Relaxed structures from a DFT study of F on N's site in GaN (P63mc)

They can include metastable forms, forms that only their symmetry keeps from distorting, and reference structures, such as a clean host or a free molecule. Many lattices were held, and may come from another functional. Learned potentials proposed many of the starting structures, and made any amorphous part.

A supercell with the defect (1 F, 36 Ga and 35 N atoms, charge +2), relaxed in r2SCAN:
72
Lattice="-7.9599 2.7574 5.1846 7.9599 -2.7574 5.1846 4.7759 8.2721 5.1846" pbc="T T T"
N 0 1.839 1.96
Ga -1.607 0.911 2.562
Ga 1.61 0.911 2.564
N -1.605 0.914 4.546
N 1.601 0.913 4.548
N -3.186 3.678 4.544
N -0.001 3.689 4.547
N 3.184 3.677 4.547
N 6.368 -1.837 4.552
N 4.774 0.92 4.551
Ga -0.002 1.838 4.901
Ga 4.758 -0.908 5.198
Ga -3.199 1.844 5.174
Ga 3.19 1.849 5.177
Ga 6.35 1.85 5.195
Ga -1.603 4.606 5.173
Ga 1.604 4.6 5.174
Ga 4.777 4.592 5.188
Ga 3.187 7.33 5.194
N 4.767 -0.917 7.141
N -3.186 1.848 7.13
F 0.002 1.836 7.15
N 3.187 1.847 7.132
N 6.37 1.848 7.137
N -4.768 4.595 7.141
N -1.602 4.592 7.13
N 1.601 4.589 7.13
N 4.774 4.596 7.137
N 7.963 4.597 7.136
N -0.001 7.341 7.132
N 3.186 7.35 7.136
N 6.363 7.351 7.137
Ga 7.962 0.94 7.747
Ga 4.804 0.921 7.78
Ga -3.189 3.681 7.793
Ga 3.198 3.683 7.791
Ga 6.367 3.688 7.779
Ga 9.535 3.657 7.777
Ga -4.771 6.434 7.782
Ga 4.775 6.428 7.78
Ga 7.934 6.428 7.779
Ga -1.608 6.461 7.778
Ga 1.602 6.454 7.779
Ga 0.011 9.162 7.779
Ga -1.796 0.802 7.856
Ga 1.796 0.801 7.858
Ga -0.001 3.911 7.855
N 1.591 0.919 9.738
N -0.001 3.675 9.736
N 3.186 3.677 9.732
N 6.369 3.678 9.729
N 9.554 3.677 9.726
N -1.591 6.433 9.725
N 1.592 6.432 9.727
N 4.776 6.435 9.73
N 7.962 6.435 9.728
N -3.184 9.189 9.731
N -0.002 9.19 9.727
Ga -0.001 1.838 10.37
Ga 3.199 1.853 10.384
Ga 1.612 4.601 10.378
Ga 4.78 4.596 10.366
Ga 7.959 4.592 10.364
Ga -0.002 7.349 10.369
Ga 3.185 7.339 10.358
Ga 6.365 7.338 10.358
Ga -1.597 10.086 10.38
N 1.599 4.592 12.32
N 4.769 4.6 12.318
N 3.19 7.348 12.314
N 6.361 7.345 12.315
Ga 4.773 6.423 12.974

A supercell with the defect (1 F, 36 Ga and 35 N atoms, charge +2), relaxed in HSE06:
72
Lattice="-7.9599 2.7574 5.1846 7.9599 -2.7574 5.1846 4.7759 8.2721 5.1846" pbc="T T T"
N 0 1.839 1.96
Ga -1.608 0.91 2.559
Ga 1.612 0.91 2.56
N -1.603 0.915 4.545
N 1.601 0.914 4.547
N -3.184 3.677 4.546
N 0 3.688 4.545
N 3.184 3.676 4.548
N 6.367 -1.837 4.552
N 4.775 0.919 4.551
Ga -0.001 1.838 4.887
Ga 4.756 -0.908 5.198
Ga -3.197 1.844 5.174
Ga 3.19 1.848 5.176
Ga 6.35 1.851 5.195
Ga -1.602 4.605 5.173
Ga 1.604 4.6 5.173
Ga 4.777 4.592 5.187
Ga 3.187 7.329 5.193
N 4.767 -0.917 7.142
N -3.187 1.846 7.132
N 3.187 1.845 7.133
N 6.37 1.847 7.137
N -4.767 4.595 7.141
N -1.6 4.593 7.132
N 1.6 4.59 7.132
N 4.773 4.595 7.138
N 7.962 4.596 7.137
N -0.001 7.341 7.134
N 3.186 7.35 7.136
N 6.363 7.351 7.137
F 0.001 1.838 7.151
Ga 7.963 0.941 7.743
Ga 4.807 0.921 7.78
Ga -3.188 3.68 7.792
Ga 3.198 3.683 7.79
Ga 6.366 3.687 7.779
Ga 9.533 3.655 7.777
Ga -4.771 6.434 7.781
Ga 4.774 6.429 7.779
Ga 7.931 6.427 7.778
Ga -1.609 6.463 7.778
Ga 1.603 6.455 7.778
Ga 0.012 9.161 7.779
Ga -1.804 0.798 7.86
Ga 1.804 0.796 7.861
Ga 0 3.921 7.859
N 1.593 0.919 9.737
N 0 3.676 9.736
N 3.186 3.677 9.733
N 6.369 3.677 9.731
N 9.553 3.677 9.727
N -1.592 6.433 9.726
N 1.592 6.433 9.727
N 4.775 6.436 9.731
N 7.961 6.435 9.729
N -3.184 9.189 9.731
N -0.001 9.19 9.728
Ga 0 1.838 10.368
Ga 3.2 1.853 10.383
Ga 1.614 4.602 10.378
Ga 4.78 4.597 10.366
Ga 7.959 4.592 10.363
Ga -0.002 7.349 10.369
Ga 3.185 7.34 10.358
Ga 6.365 7.338 10.358
Ga -1.597 10.085 10.379
N 1.599 4.592 12.32
N 4.768 4.602 12.319
N 3.188 7.35 12.316
N 6.362 7.346 12.317
Ga 4.772 6.425 12.974

A supercell with the defect (1 F, 36 Ga and 35 N atoms, charge +2), relaxed in PBEsol:
72
Lattice="-7.9599 2.7574 5.1846 7.9599 -2.7574 5.1846 4.7759 8.2721 5.1846" pbc="T T T"
N 0 1.839 1.957
Ga -1.607 0.911 2.56
Ga 1.611 0.911 2.562
N -1.605 0.913 4.545
N 1.603 0.913 4.547
N -3.185 3.678 4.545
N 0 3.69 4.545
N 3.184 3.677 4.547
N 6.366 -1.838 4.553
N 4.775 0.919 4.551
Ga -0.001 1.838 4.895
Ga 4.756 -0.908 5.198
Ga -3.198 1.844 5.174
Ga 3.19 1.848 5.176
Ga 6.35 1.85 5.195
Ga -1.602 4.606 5.174
Ga 1.604 4.6 5.174
Ga 4.777 4.592 5.188
Ga 3.187 7.329 5.194
N 4.767 -0.917 7.141
N -3.188 1.848 7.129
F 0.001 1.837 7.148
N 3.189 1.847 7.131
N 6.369 1.848 7.137
N -4.767 4.596 7.141
N -1.603 4.594 7.13
N 1.602 4.59 7.129
N 4.773 4.596 7.137
N 7.962 4.596 7.136
N -0.001 7.342 7.132
N 3.186 7.349 7.136
N 6.363 7.351 7.136
Ga 7.963 0.94 7.745
Ga 4.805 0.921 7.781
Ga -3.188 3.68 7.793
Ga 3.198 3.684 7.791
Ga 6.367 3.688 7.78
Ga 9.534 3.657 7.779
Ga -4.771 6.435 7.782
Ga 4.775 6.429 7.781
Ga 7.933 6.427 7.779
Ga -1.608 6.462 7.779
Ga 1.602 6.455 7.779
Ga 0.012 9.162 7.78
Ga -1.802 0.799 7.858
Ga 1.802 0.798 7.859
Ga 0 3.918 7.857
N 1.593 0.918 9.739
N 0 3.676 9.737
N 3.186 3.677 9.732
N 6.369 3.678 9.729
N 9.553 3.677 9.726
N -1.592 6.433 9.726
N 1.591 6.433 9.727
N 4.776 6.435 9.731
N 7.961 6.435 9.728
N -3.184 9.189 9.731
N -0.001 9.19 9.728
Ga -0.001 1.837 10.366
Ga 3.199 1.853 10.384
Ga 1.613 4.602 10.379
Ga 4.78 4.596 10.367
Ga 7.959 4.592 10.364
Ga -0.002 7.348 10.37
Ga 3.184 7.339 10.358
Ga 6.365 7.338 10.359
Ga -1.597 10.085 10.38
N 1.599 4.592 12.32
N 4.768 4.601 12.318
N 3.189 7.347 12.313
N 6.361 7.343 12.315
Ga 4.773 6.424 12.975

A supercell with the defect (1 F, 36 Ga and 35 N atoms, charge +2), relaxed in RPBE:
72
Lattice="-7.9599 2.7574 5.1846 7.9599 -2.7574 5.1846 4.7759 8.2721 5.1846" pbc="T T T"
N 0 1.839 1.961
Ga -1.608 0.911 2.564
Ga 1.61 0.911 2.566
N -1.606 0.913 4.549
N -3.187 3.678 4.544
N -0.001 3.691 4.549
N 3.185 3.677 4.547
N 6.369 -1.836 4.553
N 1.603 0.912 4.551
N 4.775 0.919 4.552
Ga -0.002 1.838 4.902
Ga 4.757 -0.909 5.199
Ga -3.199 1.845 5.173
Ga 3.191 1.849 5.176
Ga 6.351 1.85 5.195
Ga -1.604 4.606 5.173
Ga 1.605 4.601 5.173
Ga 4.778 4.591 5.187
Ga 3.187 7.331 5.194
N 4.766 -0.916 7.142
F 0 1.837 7.14
N 3.187 1.849 7.13
N 6.37 1.849 7.137
N -3.187 1.85 7.128
N -4.768 4.596 7.142
N -1.604 4.592 7.128
N 1.603 4.588 7.128
N 4.774 4.596 7.137
N 7.964 4.598 7.135
N -0.001 7.339 7.131
N 3.187 7.35 7.136
N 6.363 7.352 7.137
Ga 7.962 0.941 7.749
Ga 4.804 0.922 7.78
Ga -3.189 3.68 7.794
Ga 3.199 3.684 7.792
Ga 6.368 3.689 7.779
Ga 9.536 3.657 7.777
Ga -4.771 6.434 7.782
Ga 4.775 6.429 7.78
Ga 7.934 6.428 7.778
Ga -1.609 6.46 7.777
Ga 1.602 6.453 7.778
Ga 0.01 9.161 7.779
Ga -1.8 0.8 7.857
Ga 1.8 0.798 7.859
Ga 0 3.916 7.856
N 1.59 0.92 9.739
N 0 3.673 9.737
N 3.186 3.677 9.733
N 6.369 3.678 9.729
N 9.554 3.678 9.725
N -1.591 6.432 9.725
N 1.591 6.432 9.726
N 4.776 6.435 9.73
N 7.963 6.435 9.727
N -3.184 9.189 9.731
N -0.003 9.19 9.727
Ga -0.001 1.837 10.371
Ga 3.198 1.853 10.385
Ga 1.612 4.601 10.379
Ga 4.78 4.596 10.366
Ga 7.959 4.592 10.363
Ga -0.002 7.349 10.369
Ga 3.184 7.338 10.357
Ga 6.365 7.337 10.358
Ga -1.597 10.087 10.38
N 1.599 4.592 12.321
N 4.768 4.601 12.317
N 3.192 7.347 12.312
N 6.359 7.343 12.314
Ga 4.773 6.423 12.975
